Relaxed structures from a DFT study of Mo(CH2CHCH2)Cp(CO)2 adsorbed on Mo(110) precovered with 1.7 CH2CHCH2 per nm²

They can include metastable forms and reference structures, such as a clean host or a free molecule. Learned potentials proposed many of the starting structures, and made any amorphous part.

A slab (C19H25Mo101O2), relaxed in rev-vdW-DF2 with the first 50 atoms held:
147
Lattice="13.6343 0 0 -4.5448 12.8545 0 0 0 25" pbc="T T F"
Mo 0 0 6
Mo 2.727 0 6
Mo 5.454 0 6
Mo 8.181 0 6
Mo 10.907 0 6
Mo -0.909 2.571 6
Mo 1.818 2.571 6
Mo 4.545 2.571 6
Mo 7.272 2.571 6
Mo 9.998 2.571 6
Mo -1.818 5.142 6
Mo 0.909 5.142 6
Mo 3.636 5.142 6
Mo 6.363 5.142 6
Mo 9.089 5.142 6
Mo -2.727 7.713 6
Mo 0 7.713 6
Mo 2.727 7.713 6
Mo 5.454 7.713 6
Mo 8.181 7.713 6
Mo -3.636 10.284 6
Mo -0.909 10.284 6
Mo 1.818 10.284 6
Mo 4.545 10.284 6
Mo 7.272 10.284 6
Mo 0.909 1.286 8.226
Mo 3.636 1.286 8.226
Mo 6.363 1.286 8.226
Mo 9.089 1.286 8.226
Mo 11.816 1.286 8.226
Mo 0 3.856 8.226
Mo 2.727 3.856 8.226
Mo 5.454 3.856 8.226
Mo 8.181 3.856 8.226
Mo 10.907 3.856 8.226
Mo -0.909 6.427 8.226
Mo 1.818 6.427 8.226
Mo 4.545 6.427 8.226
Mo 7.272 6.427 8.226
Mo 9.999 6.427 8.226
Mo -1.818 8.998 8.226
Mo 0.909 8.998 8.226
Mo 3.636 8.998 8.226
Mo 6.363 8.998 8.226
Mo 9.089 8.998 8.226
Mo -2.727 11.569 8.226
Mo 0 11.569 8.226
Mo 2.727 11.569 8.226
Mo 5.454 11.569 8.226
Mo 8.181 11.569 8.226
Mo 4.546 2.572 10.448
Mo 7.244 2.561 10.431
Mo 0.909 5.149 10.402
Mo 6.366 5.156 10.424
Mo 0.005 7.747 10.435
Mo 2.732 7.713 10.446
Mo -0.904 10.29 10.434
Mo 7.283 10.261 10.449
Mo -1.819 12.843 10.439
Mo 5.445 0.003 10.46
Mo 8.187 0.008 10.451
Mo 13.622 0.024 10.472
Mo 10.008 2.545 10.457
Mo 1.808 2.578 10.474
Mo 12.685 2.595 10.496
Mo 3.639 5.14 10.465
Mo 9.095 5.111 10.46
Mo -1.812 5.155 10.475
Mo -2.701 7.713 10.463
Mo 5.457 7.697 10.464
Mo 8.209 7.678 10.476
Mo -3.617 10.285 10.472
Mo 1.838 10.29 10.461
Mo 4.561 10.293 10.45
Mo 6.379 12.839 10.457
Mo 8.031 3.776 12.504
Mo 6.377 1.147 12.61
Mo 9.116 1.238 12.561
Mo 0.93 1.261 12.585
Mo 5.399 3.829 12.627
Mo 2.671 3.889 12.595
Mo -0.78 6.403 12.584
Mo 1.88 6.449 12.606
Mo 4.621 6.401 12.607
Mo 6.427 9.009 12.634
Mo 9.145 9.03 12.573
Mo 0.866 9.112 12.585
Mo 2.755 11.52 12.624
Mo -2.737 11.569 12.604
Mo -0.062 11.609 12.607
Mo 5.44 11.586 12.592
Mo 3.61 1.317 12.703
Mo 0.017 3.863 12.685
Mo 7.29 6.453 12.664
Mo 3.667 8.971 12.688
Mo 8.15 11.57 12.707
Mo 11.861 1.353 12.761
Mo 10.722 3.944 12.784
Mo 9.998 6.449 12.829
Mo -1.749 8.928 12.78
C 12.25 3.113 14.113
C -2.174 7.239 14.184
C 3.956 2.938 14.381
C 3.328 7.36 14.37
C 2.372 9.666 14.445
C 6.729 10.705 14.394
C 4.881 0.622 14.482
C 9.196 3.54 14.475
C 9.213 10.573 14.489
H 4.971 3.414 14.643
H 8.062 3.446 14.559
C 8.735 6.081 14.627
H 2.312 6.897 14.623
H 6.644 9.585 14.642
H 5.93 1.017 14.688
H 7.649 5.768 14.71
H 1.327 9.257 14.65
H 9.153 9.456 14.675
C 3.811 1.552 14.842
O 12.082 1.968 14.774
H 3.159 3.597 14.811
C 9.659 4.908 14.772
Mo -1.514 5.228 14.844
H 4.122 6.705 14.814
O -2.006 8.397 14.8
C 3.459 8.756 14.817
H 5.841 11.223 14.837
C 7.997 11.295 14.845
H 2.438 10.675 14.91
H -3.482 10.948 14.943
H 0.249 12.47 14.943
H 9.628 2.735 15.087
H 8.91 6.872 15.369
H 1.459 5.003 15.541
H 8.005 12.151 15.523
H 3.033 1.279 15.559
H 4.213 9.037 15.556
H 10.248 4.972 15.726
H 0.288 7.442 15.822
C 0.517 5.214 16.039
C -0.093 6.492 16.185
C -0.339 4.244 16.641
H -0.181 3.168 16.651
C -1.329 6.314 16.887
C -1.462 4.922 17.181
H -2.022 7.108 17.15
H 11.337 4.451 17.697
